Relaxed point defects in MoNi (P21/m)

Each is one defect in a periodic cell, named by the atoms that it adds and removes. Nearby atoms may have rearranged, and its site needn't be the most stable one. Unless it was free, the lattice is the bulk crystal's, which may come from another functional.

One interstitial C atom (CMo8Ni8), relaxed in r2SCAN with the lattice free:
17
Lattice="0.8526 -4.1247 -5.0264 -0.8525 -4.1248 5.0263 -6.053 -0.0002 5.3726" pbc="T T T"
Mo -0.102 -5.129 -1.699
Ni -1.364 -3.072 -0.598
Ni -1.417 -5.13 0.714
Ni -1.284 -1.005 0.695
Ni -3.88 -5.13 0.842
Mo -2.509 -7.198 1.782
Mo -2.509 -3.061 1.782
Mo -5.099 -3.096 1.93
Mo -1.051 -5.13 3.435
Mo -3.593 -5.13 3.477
Mo -3.522 -1.005 3.522
Ni -2.216 -3.062 4.429
Ni -4.805 -7.2 4.575
Ni -4.805 -3.059 4.575
Ni -4.578 -5.13 5.832
Mo -5.952 -3.038 6.957
C -5.916 -5.13 7.115
